Relaxed structures from a DFT study of Nb on Si's site in GeSi3 (P-4m2)

They can include metastable forms and reference structures, such as a clean host or a free molecule. Learned potentials proposed many of the starting structures, and made any amorphous part.

A periodic cell (Ge12NbSi35, charge +1), relaxed in r2SCAN:
48
Lattice="-3.8855 -7.7711 -5.4926 3.8855 -7.7711 5.4926 -7.7711 3.8855 5.4926" pbc="T T T"
Ge -3.605 -7.409 -5.036
Si -5.668 -5.826 -2.819
Si -1.909 -4.004 -1.455
Si -1.872 -11.609 -1.432
Si -5.778 -7.729 -1.416
Si -1.879 -7.712 -1.389
Si -5.737 -3.923 -1.427
Ge -3.904 -11.609 0.019
Ge -7.69 -7.757 0.039
Ge -3.832 -7.757 0.002
Ge -7.648 -3.89 0.018
Ge -3.815 -3.897 -0.001
Nb -1.813 -13.589 0.088
Ge 0.138 -11.852 0.27
Si -3.827 -9.682 1.438
Si -7.67 -5.823 1.434
Si -3.859 -5.831 1.421
Si 0.025 -5.811 1.411
Si -3.801 -1.963 1.435
Si 0.098 -1.879 1.435
Si 0.079 -9.722 1.461
Si -7.676 -1.966 1.451
Si -9.767 -2.039 2.525
Si -1.911 -5.822 2.749
Si -5.761 -9.702 2.814
Si -1.869 -9.718 2.773
Si -9.618 -5.756 2.764
Si -5.769 -5.835 2.822
Si -5.739 -1.949 2.786
Si -1.85 -1.916 2.764
Si -1.926 -7.753 4.093
Si 2.028 -7.803 4.128
Si -5.77 -3.88 4.135
Si -1.921 -3.881 4.076
Si -5.755 -0.017 4.147
Si -5.782 -11.587 4.234
Si -5.793 -7.782 4.185
Ge -3.817 -7.789 5.549
Ge -7.72 -3.895 5.518
Ge -3.827 -3.872 5.53
Ge -7.738 0.034 5.482
Ge -0.038 -7.785 5.551
Si -3.813 -5.82 6.921
Si -3.81 -1.938 6.938
Si -0.075 -5.803 7.001
Si -5.802 -1.954 8.193
Si -5.745 -5.886 8.283
Si -1.975 -5.79 8.396

A periodic cell (Ge12NbSi35, charge -1, atomic moments summing to 1.2 μB), relaxed in r2SCAN:
48
Lattice="-3.8855 -7.7711 -5.4926 3.8855 -7.7711 5.4926 -7.7711 3.8855 5.4926" pbc="T T T"
Si -5.895 -5.834 -2.713
Si -1.934 -11.638 -1.491
Si -5.836 -7.785 -1.418
Si -1.89 -7.787 -1.417
Si -5.836 -3.882 -1.417
Si -1.887 -3.874 -1.414
Ge -3.859 -7.778 -0.044
Ge -7.761 -3.868 -0.008
Ge -3.853 -3.871 -0.048
Nb 0.033 -13.622 1.35
Si 0.008 -9.759 1.347
Si -3.837 -5.818 1.337
Si -3.864 -9.722 1.352
Si -7.752 -5.829 1.365
Si 0.034 -5.839 1.356
Si -7.723 -1.935 1.395
Si -3.839 -1.946 1.369
Si 0.032 -1.929 1.358
Si -5.801 -9.731 2.705
Si -1.926 -9.73 2.71
Si -9.699 -5.804 2.699
Si -5.775 -5.814 2.67
Si -1.908 -5.835 2.708
Si -5.774 -1.945 2.713
Si -1.902 -1.94 2.715
Si -9.582 -1.939 2.798
Si -5.79 -11.696 4.014
Si -5.788 -7.752 3.996
Si -1.92 -7.786 4.047
Si 1.939 -7.833 4
Si -5.806 -3.897 4.047
Si -1.912 -3.889 4.049
Si -5.805 -0.001 4.046
Ge -7.752 -7.717 5.344
Ge -3.87 -7.789 5.447
Ge 0.033 -7.788 5.448
Ge -7.735 -3.908 5.486
Ge -3.862 -3.896 5.456
Ge 0.037 -3.897 5.45
Ge -7.732 0.004 5.487
Ge -3.88 -0.024 5.487
Si -3.891 -5.85 6.841
Si 0.01 -5.849 6.845
Si -3.877 -1.964 6.874
Si -5.836 -5.879 8.173
Si -1.929 -5.85 8.16
Si -5.818 -1.965 8.212
Ge -3.876 -3.979 10.839

A periodic cell (Ge24NbSi71, charge -1, atomic moments summing to 1.2 μB), relaxed in r2SCAN:
96
Lattice="7.7711 0 -10.9852 3.8855 11.6566 -5.4926 7.7711 3.8855 10.9852" pbc="T T T"
Si 9.726 9.713 -13.741
Si 9.712 7.779 -12.394
Si 9.69 11.646 -12.373
Si 13.619 11.638 -12.372
Ge 7.778 7.793 -10.992
Ge 11.653 7.767 -10.99
Ge 7.762 11.647 -10.968
Ge 11.653 11.658 -10.996
Nb 7.78 1.942 -9.556
Si 11.642 5.827 -9.586
Si 7.768 5.863 -9.594
Si 7.768 9.714 -9.586
Si 11.654 9.719 -9.589
Si 15.532 13.586 -9.601
Si 5.841 9.692 -8.253
Si 9.85 1.94 -8.156
Si 9.704 5.824 -8.246
Si 9.712 9.709 -8.246
Si 13.598 9.704 -8.245
Si 13.598 13.593 -8.246
Si 5.799 3.893 -6.872
Si 9.74 3.9 -6.873
Si 5.826 7.761 -6.899
Si 9.714 7.768 -6.899
Si 13.594 7.769 -6.893
Si 5.836 11.632 -6.925
Si 9.705 11.659 -6.901
Si 13.602 11.652 -6.9
Ge 3.877 3.89 -5.466
Ge 7.771 3.879 -5.502
Ge 11.667 3.905 -5.471
Ge 7.771 7.768 -5.498
Ge 11.652 7.772 -5.492
Ge 7.764 11.659 -5.499
Ge 11.652 11.664 -5.512
Ge 15.544 11.655 -5.494
Si 3.882 1.944 -4.086
Si 7.768 1.944 -4.092
Si 3.884 5.829 -4.086
Si 7.773 5.825 -4.093
Si 11.675 5.843 -4.069
Si 3.887 9.683 -4.106
Si 7.766 9.719 -4.096
Si 11.646 9.733 -4.106
Si 15.545 9.716 -4.087
Si 11.683 13.602 -4.092
Si 15.559 13.606 -4.093
Si 5.824 1.94 -2.752
Si 1.958 5.84 -2.757
Si 5.823 9.71 -2.758
Si 9.709 9.708 -2.756
Si 13.582 9.723 -2.772
Si 9.752 13.593 -2.755
Si 13.62 13.596 -2.755
Si 5.831 5.826 -2.748
Si 9.717 5.826 -2.749
Si 13.609 5.831 -2.735
Si 1.952 3.9 -1.432
Si 5.824 3.885 -1.402
Si 9.717 3.884 -1.403
Si 13.59 3.858 -1.434
Si 5.826 7.777 -1.405
Si 9.716 7.771 -1.401
Si 13.591 7.798 -1.423
Si 9.714 11.651 -1.407
Si 13.604 11.659 -1.406
Ge 15.544 7.864 -0.072
Ge 3.879 3.879 -0.005
Ge 7.771 3.883 -0.006
Ge 11.663 3.888 -0.006
Ge 7.769 7.764 -0.002
Ge 11.659 7.766 -0.003
Ge 7.778 11.621 0.009
Ge 11.657 11.651 -0.007
Si 3.932 1.945 1.409
Si 7.747 5.826 1.405
Si 11.615 5.832 1.41
Si 7.783 9.698 1.419
Si 11.66 9.711 1.401
Si 11.657 13.598 1.401
Si 5.809 5.825 2.741
Si 9.679 5.823 2.74
Si 13.601 9.704 2.741
Si 9.694 13.577 2.719
Si 13.479 5.829 2.821
Si 9.724 9.696 2.751
Si 5.826 3.884 4.088
Si 9.714 3.883 4.089
Si 9.718 7.764 4.1
Si 9.713 11.648 4.087
Ge 11.653 15.455 5.415
Ge 7.77 3.884 5.489
Ge 7.769 7.768 5.491
Ge 11.657 11.629 5.486
Si 7.77 5.83 6.898
Si 9.713 5.82 8.234

A periodic cell (Ge12NbSi35, atomic moments summing to 0.7 μB), relaxed in r2SCAN:
48
Lattice="-3.8855 -7.7711 -5.4926 3.8855 -7.7711 5.4926 -7.7711 3.8855 5.4926" pbc="T T T"
Si -1.954 -9.725 -2.74
Si -5.976 -5.857 -2.681
Si -1.96 -11.681 -1.405
Si -5.881 -7.812 -1.383
Si -1.958 -7.793 -1.395
Si -5.866 -3.892 -1.393
Si -1.94 -3.888 -1.391
Ge -3.911 -7.788 -0.008
Ge -0.012 -7.764 0.01
Ge -7.793 -3.898 0.019
Ge -3.895 -3.892 -0.019
Ge -0.009 -3.902 0.02
Nb -0.057 -13.623 1.336
Si -3.909 -9.731 1.389
Si -0.034 -9.711 1.415
Si -7.791 -5.853 1.399
Si -3.888 -5.831 1.367
Si -0.011 -5.838 1.415
Si -7.753 -1.953 1.407
Si -3.892 -1.966 1.398
Si -0.011 -1.968 1.427
Si 1.906 -9.757 2.726
Si -5.85 -9.731 2.736
Si -1.98 -9.739 2.746
Si -5.817 -5.819 2.707
Si -1.963 -5.85 2.742
Si -5.821 -1.961 2.748
Si 1.928 -5.868 2.763
Si -1.961 -1.965 2.753
Si -9.647 -1.948 2.784
Si -5.814 -11.69 4.044
Si -5.797 -7.761 4.027
Si -1.959 -7.797 4.08
Si 1.899 -7.83 4.07
Si -5.84 -3.904 4.084
Si -1.956 -3.91 4.082
Si -5.847 -0.02 4.088
Ge -7.739 -7.648 5.402
Ge -7.774 3.743 5.385
Ge -3.896 -7.79 5.49
Ge -0.023 -7.804 5.489
Ge -3.901 -3.907 5.492
Ge -0.018 -3.907 5.497
Ge -3.925 -0.04 5.521
Si -3.928 -5.85 6.881
Si -0.069 -5.864 6.878
Si -3.915 -1.98 6.907
Si -1.987 -5.865 8.219

A periodic cell (Ge12NbSi35, atomic moments summing to 0.7 μB), relaxed in r2SCAN:
48
Lattice="-3.8855 -7.7711 -5.4926 3.8855 -7.7711 5.4926 -7.7711 3.8855 5.4926" pbc="T T T"
Si -5.961 -5.815 -2.667
Si -1.967 -11.633 -1.446
Si -5.836 -7.783 -1.384
Si -1.905 -7.794 -1.371
Si -5.861 -3.859 -1.371
Si -1.924 -3.862 -1.377
Ge -3.872 -7.765 -0.001
Ge -7.79 -3.872 0.028
Ge -3.883 -3.872 -0.005
Nb 0.005 -13.604 1.397
Si -3.885 -9.71 1.393
Si -0.01 -9.721 1.421
Si -7.767 -5.83 1.4
Si -3.87 -5.816 1.383
Si 0.003 -5.837 1.405
Si -7.727 -1.935 1.418
Si -3.863 -1.941 1.398
Si 0.009 -1.945 1.405
Si -5.829 -9.72 2.736
Si -9.713 -5.804 2.734
Si -5.807 -5.818 2.726
Si -1.939 -5.825 2.748
Si 1.936 -5.832 2.747
Si -5.791 -1.946 2.749
Si -1.931 -1.932 2.746
Si -1.956 -9.712 2.756
Si -9.578 -1.943 2.839
Si -5.807 -11.681 4.049
Si -5.799 -7.763 4.053
Si -1.945 -7.77 4.086
Si 1.914 -7.793 4.054
Si -5.82 -3.891 4.085
Si -1.941 -3.876 4.08
Si -5.822 -0.003 4.08
Ge -7.779 -7.668 5.393
Ge -3.884 -7.778 5.496
Ge 0.001 -7.778 5.487
Ge -7.746 -3.894 5.52
Ge -3.881 -3.887 5.49
Ge -0.002 -3.877 5.484
Ge -7.75 -0.01 5.511
Ge -3.897 -0.01 5.51
Si -3.902 -5.833 6.88
Si -0.037 -5.831 6.868
Si -3.894 -1.955 6.899
Si -5.836 -5.853 8.222
Si -1.956 -5.847 8.212
Ge -3.887 -3.998 10.883

A periodic cell (Ge24NbSi71, atomic moments summing to 0.7 μB), relaxed in r2SCAN:
96
Lattice="7.7711 0 -10.9852 3.8855 11.6566 -5.4926 7.7711 3.8855 10.9852" pbc="T T T"
Si 9.717 9.722 -13.736
Si 9.712 7.781 -12.388
Si 9.696 11.643 -12.354
Si 13.623 11.636 -12.35
Ge 11.652 7.771 -10.987
Ge 7.758 11.644 -10.963
Ge 11.658 11.657 -10.98
Si 7.771 5.829 -9.58
Si 11.651 5.831 -9.582
Si 7.771 9.697 -9.581
Si 11.657 9.717 -9.58
Si 15.535 13.596 -9.587
Nb 7.78 1.955 -9.508
Si 9.714 5.823 -8.241
Si 9.714 9.708 -8.242
Si 13.599 9.709 -8.239
Si 13.599 13.597 -8.239
Si 9.877 1.94 -8.134
Si 5.799 3.906 -6.855
Si 9.737 3.909 -6.856
Si 5.831 7.766 -6.894
Si 9.713 7.77 -6.894
Si 13.596 7.773 -6.891
Si 5.85 11.64 -6.933
Si 9.711 11.659 -6.899
Si 13.6 11.657 -6.895
Ge 3.869 3.904 -5.456
Ge 7.769 3.885 -5.487
Ge 11.673 3.903 -5.465
Ge 3.888 7.777 -5.495
Ge 7.773 7.772 -5.493
Ge 11.654 7.773 -5.493
Ge 7.77 11.653 -5.501
Ge 11.653 11.665 -5.505
Ge 15.543 11.662 -5.495
Si 3.889 1.948 -4.084
Si 7.77 1.947 -4.083
Si 3.884 5.85 -4.074
Si 7.773 5.833 -4.085
Si 11.664 5.847 -4.072
Si 3.889 9.726 -4.091
Si 7.77 9.721 -4.089
Si 11.644 9.731 -4.105
Si 15.542 9.723 -4.093
Si 11.675 13.604 -4.088
Si 15.55 13.607 -4.088
Si 9.713 9.712 -2.751
Si 13.584 9.728 -2.775
Si 5.827 1.943 -2.745
Si 5.832 5.833 -2.741
Si 9.715 5.829 -2.744
Si 13.603 5.834 -2.747
Si 5.829 9.719 -2.75
Si 9.742 13.597 -2.748
Si 13.613 13.599 -2.748
Si 1.967 3.899 -1.44
Si 5.832 3.89 -1.4
Si 9.712 3.887 -1.4
Si 13.575 3.872 -1.437
Si 5.825 7.781 -1.399
Si 9.71 7.775 -1.399
Si 13.576 7.797 -1.434
Si 9.71 11.655 -1.403
Si 13.599 11.657 -1.406
Ge 15.543 7.832 -0.096
Ge 3.885 3.89 -0.007
Ge 7.773 3.887 0.002
Ge 11.657 3.884 -0.005
Ge 7.768 7.773 0.001
Ge 11.655 7.778 -0.004
Ge 7.788 11.632 0.025
Ge 11.655 11.654 -0.008
Ge 15.542 11.654 -0.005
Si 3.932 1.947 1.389
Si 7.755 5.834 1.404
Si 11.614 5.835 1.392
Si 7.783 9.704 1.427
Si 11.656 9.718 1.405
Si 11.656 13.601 1.398
Si 5.818 5.829 2.745
Si 9.689 5.829 2.747
Si 13.595 9.706 2.745
Si 9.703 13.583 2.724
Si 13.606 13.578 2.732
Si 13.452 5.835 2.845
Si 9.724 9.705 2.757
Si 5.825 3.889 4.09
Si 9.714 3.886 4.092
Si 9.716 7.771 4.104
Si 9.714 11.658 4.093
Ge 11.653 15.503 5.403
Ge 7.77 3.887 5.49
Ge 7.767 7.772 5.493
Si 7.769 5.833 6.895
Si 9.714 5.823 8.226
Si 9.719 9.735 8.226

A periodic cell (Ge12NbSi35, charge +1), relaxed in HSE06:
48
Lattice="-3.8855 -7.7711 -5.4926 3.8855 -7.7711 5.4926 -7.7711 3.8855 5.4926" pbc="T T T"
Si -6.02 -5.985 -2.738
Si -2.013 -11.63 -1.492
Si -5.801 -3.924 -1.454
Si -1.933 -3.887 -1.453
Si -1.92 -7.851 -1.352
Si -5.868 -7.852 -1.342
Ge -3.887 -7.782 0.004
Ge -7.774 -3.932 -0.045
Ge -3.865 -3.889 -0.033
Ge -0.006 -3.871 0.007
Ge -0.011 -15.148 0.256
Si -7.652 -1.972 1.339
Si -3.888 -9.729 1.388
Si 0.004 -5.859 1.395
Si -7.769 -5.839 1.394
Si -3.858 -5.823 1.361
Si -3.863 -1.95 1.39
Si -0.026 -1.802 1.354
Si 0.027 -9.826 1.498
Nb -0.002 -12.876 1.903
Si -5.824 -9.729 2.739
Si -9.746 -5.801 2.687
Si -5.794 -5.785 2.692
Si -1.935 -5.84 2.737
Si -1.928 -1.957 2.733
Si -1.966 -9.728 2.756
Si 1.984 -9.663 2.819
Si 1.932 -5.852 2.752
Si -9.512 -2.073 2.758
Si -5.783 -1.937 2.758
Si -5.734 -7.738 3.991
Si -1.944 -7.776 4.083
Si -5.818 -3.89 4.086
Si -1.942 -3.895 4.071
Si -5.84 0.016 4.088
Si -5.915 -11.592 4.175
Si 2.001 -7.702 4.205
Ge -7.752 -7.753 5.226
Ge -3.878 -7.763 5.504
Ge -0.014 -7.774 5.5
Ge -7.746 -3.979 5.52
Ge -3.879 -3.889 5.488
Ge -0.008 -3.889 5.484
Ge -3.927 -0.031 5.534
Si -3.909 -5.817 6.898
Si -0.133 -5.824 6.883
Si -3.9 -1.971 6.911
Si -2.024 -5.772 8.302

A periodic cell (Ge12NbSi35, net moment 1 μB), relaxed in HSE06:
48
Lattice="-3.8855 -7.7711 -5.4926 3.8855 -7.7711 5.4926 -7.7711 3.8855 5.4926" pbc="T T T"
Si -6.067 -5.999 -2.706
Si -1.979 -11.612 -1.456
Si -5.791 -3.945 -1.47
Si -1.864 -3.873 -1.399
Si -5.875 -7.864 -1.327
Si -1.906 -7.799 -1.345
Ge -3.882 -7.775 0.008
Ge -7.75 -3.905 -0.037
Ge -3.845 -3.894 -0.044
Ge 0.031 -3.816 0.048
Ge -0.03 -15.339 0.131
Si -3.893 -9.725 1.392
Si 0.014 -9.715 1.417
Si -7.765 -5.824 1.396
Si -3.863 -5.815 1.368
Si 0.016 -5.788 1.414
Si -7.68 -1.963 1.376
Si -3.86 -1.958 1.386
Si 0.009 -1.828 1.408
Nb -0.044 -13.2 1.687
Si -1.95 -9.742 2.731
Si -9.718 -5.778 2.731
Si -5.794 -5.783 2.705
Si -1.937 -5.843 2.742
Si -1.93 -1.966 2.746
Si -5.826 -9.713 2.752
Si 1.943 -9.699 2.78
Si 1.934 -5.832 2.777
Si -9.521 -1.985 2.828
Si -5.779 -1.927 2.751
Si -5.768 -7.727 4.02
Si -5.875 -11.62 4.136
Si -1.949 -7.797 4.075
Si 1.956 -7.75 4.145
Si -5.824 -3.871 4.085
Si -1.95 -3.903 4.084
Si -5.827 0.019 4.097
Ge -7.755 -7.631 5.304
Ge -3.882 -7.777 5.498
Ge -0.023 -7.783 5.496
Ge -7.742 -3.862 5.532
Ge -3.89 -3.885 5.498
Ge -0.006 -3.883 5.484
Ge -3.924 -0.032 5.553
Si -3.927 -5.827 6.89
Si -0.136 -5.83 6.872
Si -3.904 -1.97 6.929
Si -2.026 -5.793 8.271

A periodic cell (Ge12NbSi35, charge -1, net moment 2 μB), relaxed in HSE06:
48
Lattice="-3.8855 -7.7711 -5.4926 3.8855 -7.7711 5.4926 -7.7711 3.8855 5.4926" pbc="T T T"
Si -5.926 -5.828 -2.675
Si -1.961 -11.627 -1.445
Si -5.855 -7.778 -1.378
Si -1.908 -7.779 -1.373
Si -5.858 -3.877 -1.378
Si -1.904 -3.859 -1.37
Ge -3.876 -11.658 0.004
Ge -3.88 -7.765 -0.003
Ge 0.012 -7.786 0.04
Ge -7.784 -3.862 0.03
Ge -3.874 -3.869 -0.013
Ge 0.017 -3.869 0.043
Nb 0.019 -13.612 1.397
Si -0.015 -9.75 1.393
Si -3.896 -9.709 1.394
Si -7.766 -5.825 1.401
Si -3.858 -5.809 1.377
Si 0.016 -5.831 1.4
Si -7.746 -1.928 1.431
Si -3.866 -1.945 1.404
Si 0.01 -1.908 1.399
Si 1.92 -9.751 2.714
Si -5.837 -9.718 2.742
Si -1.956 -9.725 2.747
Si -9.716 -5.797 2.733
Si -5.793 -5.807 2.714
Si -1.929 -5.826 2.749
Si -5.8 -1.936 2.749
Si -1.929 -1.93 2.749
Si 1.934 -5.841 2.764
Si -9.598 -1.927 2.845
Si 1.913 -7.823 4.043
Si -5.808 -7.745 4.042
Si -5.81 -11.683 4.052
Si -1.941 -7.78 4.085
Si -5.832 -3.885 4.088
Si -1.93 -3.877 4.086
Si -5.828 0.005 4.092
Ge -7.774 -7.701 5.383
Ge -3.889 -7.78 5.49
Ge 0.007 -7.784 5.489
Ge -3.884 -3.888 5.487
Ge -3.899 -0.019 5.524
Si -3.904 -5.836 6.878
Si -0.017 -5.845 6.883
Si -3.907 -1.96 6.906
Si -1.95 -5.843 8.204
Ge -3.9 -3.971 10.867

A periodic cell (Ge12NbSi35, charge -3), relaxed in HSE06:
48
Lattice="-3.8855 -7.7711 -5.4926 3.8855 -7.7711 5.4926 -7.7711 3.8855 5.4926" pbc="T T T"
Si -5.864 -5.836 -2.729
Si -1.963 -11.632 -1.48
Si -5.86 -7.771 -1.406
Si -1.904 -7.799 -1.38
Si -5.875 -3.898 -1.407
Si -1.902 -3.84 -1.363
Ge -3.882 -7.777 -0.014
Ge -7.797 -3.869 0.021
Ge -3.888 -3.883 -0.026
Ge 0.011 -7.826 0.051
Ge 0.019 -3.852 0.062
Si -0.02 -9.824 1.354
Si -3.901 -9.722 1.382
Si -7.776 -5.833 1.393
Si -3.868 -5.819 1.371
Si 0.015 -5.847 1.383
Si -3.858 -1.958 1.393
Si -7.737 -1.933 1.417
Si 0.004 -1.856 1.367
Nb 0.123 -13.653 1.497
Si 1.906 -9.774 2.697
Si -5.834 -9.735 2.73
Si -1.95 -9.741 2.728
Si -9.728 -5.792 2.715
Si -5.799 -5.825 2.712
Si -1.928 -5.837 2.74
Si -5.79 -1.944 2.735
Si -1.916 -1.926 2.733
Si 1.92 -5.859 2.762
Si -9.523 -1.922 2.894
Si -5.837 -11.692 4.037
Si -5.855 -7.77 4.036
Si 1.906 -7.846 4.014
Si -1.942 -7.798 4.064
Si -5.842 -3.896 4.071
Si -1.927 -3.875 4.06
Si -5.834 -0.009 4.085
Ge -7.821 -7.855 5.418
Ge -3.903 -7.787 5.467
Ge 0.01 -7.792 5.479
Ge -3.884 -3.9 5.475
Ge 0.015 -3.895 5.479
Ge -3.894 -0.037 5.525
Si -0.001 -5.853 6.875
Si -3.908 -5.85 6.872
Si -3.919 -1.976 6.907
Si -1.938 -5.86 8.195
Ge -3.926 -3.875 10.871

A periodic cell (Ge12NbSi35, charge -2, net moment 1 μB), relaxed in HSE06:
48
Lattice="-3.8855 -7.7711 -5.4926 3.8855 -7.7711 5.4926 -7.7711 3.8855 5.4926" pbc="T T T"
Si -1.955 -9.672 -2.761
Si -5.947 -5.831 -2.652
Si -1.961 -11.626 -1.463
Si -5.858 -7.784 -1.376
Si -1.902 -7.785 -1.373
Si -5.876 -3.87 -1.378
Si -1.898 -3.841 -1.358
Ge -3.875 -11.659 -0.005
Ge -3.877 -7.765 -0.003
Ge -7.804 -3.858 0.032
Ge -3.883 -3.87 -0.015
Ge 0.01 -7.806 0.052
Ge 0.022 -3.855 0.06
Si -0.021 -9.79 1.377
Si -3.903 -9.713 1.387
Si -7.771 -5.821 1.4
Si -3.857 -5.808 1.373
Si 0.019 -5.839 1.393
Si -7.751 -1.926 1.429
Si -3.873 -1.945 1.403
Si 0.004 -1.868 1.383
Nb 0.025 -13.614 1.479
Si 1.911 -9.757 2.713
Si -5.841 -9.718 2.744
Si -1.96 -9.726 2.743
Si -5.794 -5.803 2.717
Si -1.925 -5.83 2.749
Si -1.931 -1.922 2.746
Si 1.929 -5.846 2.767
Si -5.806 -1.933 2.755
Si -9.573 -1.917 2.884
Si -5.828 -11.683 4.042
Si 1.909 -7.827 4.03
Si -5.815 -7.747 4.036
Si -1.938 -7.784 4.078
Si -5.841 -3.885 4.082
Si -1.935 -3.873 4.074
Si -5.828 0.003 4.094
Ge -7.78 -7.78 5.377
Ge -3.89 -7.779 5.485
Ge 0.009 -7.785 5.486
Ge -3.889 -3.89 5.483
Ge -3.898 -0.025 5.534
Si -3.908 -5.837 6.874
Si -0.02 -5.847 6.877
Si -3.912 -1.969 6.906
Si -1.951 -5.852 8.206
Ge -3.911 -3.899 10.866

A periodic cell (Ge12NbSi35, charge +1), relaxed in DD-RSH-CAM:
48
Lattice="-3.8855 -7.7711 -5.4926 3.8855 -7.7711 5.4926 -7.7711 3.8855 5.4926" pbc="T T T"
Si -6.017 -5.989 -2.744
Si -2.014 -11.629 -1.5
Si -5.8 -3.928 -1.463
Si -1.933 -3.888 -1.462
Si -1.919 -7.852 -1.356
Si -5.868 -7.853 -1.346
Ge -3.887 -7.781 0.004
Ge -7.773 -3.935 -0.048
Ge -3.864 -3.889 -0.036
Ge -0.008 -3.871 0.008
Ge -0.01 -15.131 0.266
Si -7.651 -1.975 1.342
Si -3.887 -9.73 1.393
Si 0.004 -5.861 1.398
Si -7.77 -5.839 1.399
Si -3.857 -5.822 1.366
Si -3.863 -1.951 1.394
Si -0.027 -1.796 1.352
Si 0.029 -9.835 1.507
Nb -0.002 -12.867 1.914
Si -5.824 -9.731 2.74
Si -9.749 -5.799 2.684
Si -5.794 -5.782 2.691
Si -1.934 -5.84 2.737
Si -1.927 -1.956 2.731
Si -1.966 -9.73 2.756
Si 1.986 -9.66 2.822
Si 1.932 -5.854 2.753
Si -9.516 -2.075 2.753
Si -5.783 -1.937 2.759
Si -5.731 -7.737 3.983
Si -1.944 -7.776 4.077
Si -5.82 -3.89 4.082
Si -1.94 -3.894 4.064
Si -5.842 0.016 4.083
Si -5.921 -11.591 4.175
Si 2.007 -7.7 4.206
Ge -7.751 -7.752 5.223
Ge -3.878 -7.764 5.505
Ge -0.013 -7.775 5.499
Ge -7.746 -3.986 5.524
Ge -3.878 -3.889 5.487
Ge -0.007 -3.89 5.485
Ge -3.928 -0.032 5.535
Si -3.91 -5.816 6.903
Si -0.136 -5.826 6.889
Si -3.9 -1.973 6.917
Si -2.026 -5.77 8.305

A periodic cell (Ge12NbSi35, net moment 1 μB), relaxed in DD-RSH-CAM:
48
Lattice="-3.8855 -7.7711 -5.4926 3.8855 -7.7711 5.4926 -7.7711 3.8855 5.4926" pbc="T T T"
Si -6.066 -6.005 -2.714
Si -1.981 -11.61 -1.465
Si -5.788 -3.95 -1.482
Si -1.863 -3.874 -1.408
Si -5.875 -7.866 -1.332
Si -1.906 -7.802 -1.348
Ge -3.882 -7.775 0.009
Ge 0.029 -7.752 0.043
Ge -7.747 -3.909 -0.042
Ge -3.845 -3.895 -0.048
Ge 0.031 -3.814 0.049
Ge -0.031 -15.319 0.143
Si -3.894 -9.725 1.398
Si 0.014 -9.722 1.425
Si -7.765 -5.823 1.401
Si -3.862 -5.814 1.373
Si 0.017 -5.789 1.418
Si -7.677 -1.967 1.376
Si -3.86 -1.961 1.39
Si 0.007 -1.821 1.409
Nb -0.041 -13.186 1.706
Si -1.952 -9.743 2.731
Si -9.72 -5.776 2.728
Si -5.793 -5.781 2.704
Si -1.936 -5.844 2.742
Si -1.929 -1.966 2.744
Si -5.827 -9.715 2.753
Si 1.943 -9.697 2.783
Si 1.933 -5.833 2.778
Si -9.519 -1.99 2.824
Si -5.778 -1.927 2.752
Si -5.766 -7.727 4.012
Si -5.88 -11.617 4.137
Si -1.949 -7.798 4.07
Si 1.96 -7.749 4.145
Si -5.825 -3.871 4.081
Si -1.948 -3.903 4.078
Si -5.828 0.02 4.091
Ge -7.755 -7.635 5.302
Ge -3.881 -7.777 5.499
Ge -0.022 -7.785 5.497
Ge -3.889 -3.886 5.497
Ge -0.005 -3.883 5.484
Ge -3.926 -0.033 5.554
Si -3.929 -5.827 6.895
Si -0.141 -5.83 6.877
Si -3.905 -1.971 6.934
Si -2.03 -5.789 8.275

A periodic cell (Ge12NbSi35, charge -1, net moment 2 μB), relaxed in DD-RSH-CAM:
48
Lattice="-3.8855 -7.7711 -5.4926 3.8855 -7.7711 5.4926 -7.7711 3.8855 5.4926" pbc="T T T"
Si -5.924 -5.828 -2.677
Si -1.961 -11.628 -1.451
Si -5.855 -7.778 -1.383
Si -1.907 -7.779 -1.379
Si -5.858 -3.877 -1.383
Si -1.903 -3.857 -1.376
Ge -3.876 -11.657 0.005
Ge -3.879 -7.764 -0.004
Ge 0.012 -7.789 0.042
Ge -7.784 -3.862 0.031
Ge -3.874 -3.869 -0.013
Ge 0.018 -3.866 0.044
Nb 0.019 -13.613 1.405
Si -0.018 -9.754 1.401
Si -3.896 -9.708 1.399
Si -7.765 -5.826 1.406
Si -3.857 -5.808 1.381
Si 0.016 -5.831 1.404
Si -7.747 -1.928 1.436
Si -3.867 -1.946 1.41
Si 0.01 -1.904 1.406
Si 1.92 -9.751 2.713
Si -5.837 -9.718 2.741
Si -1.958 -9.725 2.749
Si -9.715 -5.797 2.733
Si -5.792 -5.807 2.713
Si -1.928 -5.827 2.749
Si -1.93 -1.929 2.749
Si 1.933 -5.842 2.765
Si -9.601 -1.927 2.843
Si -5.801 -1.936 2.75
Si -5.808 -11.682 4.046
Si 1.912 -7.823 4.038
Si -5.807 -7.746 4.036
Si -1.94 -7.78 4.08
Si -5.833 -3.886 4.082
Si -1.93 -3.877 4.08
Si -5.829 0.006 4.086
Ge -7.773 -7.705 5.384
Ge -3.889 -7.78 5.49
Ge 0.008 -7.786 5.49
Ge -3.884 -3.888 5.486
Ge -3.899 -0.02 5.523
Si -3.905 -5.836 6.882
Si -0.016 -5.845 6.886
Si -3.909 -1.961 6.911
Si -1.949 -5.842 8.203
Ge -3.899 -3.969 10.866
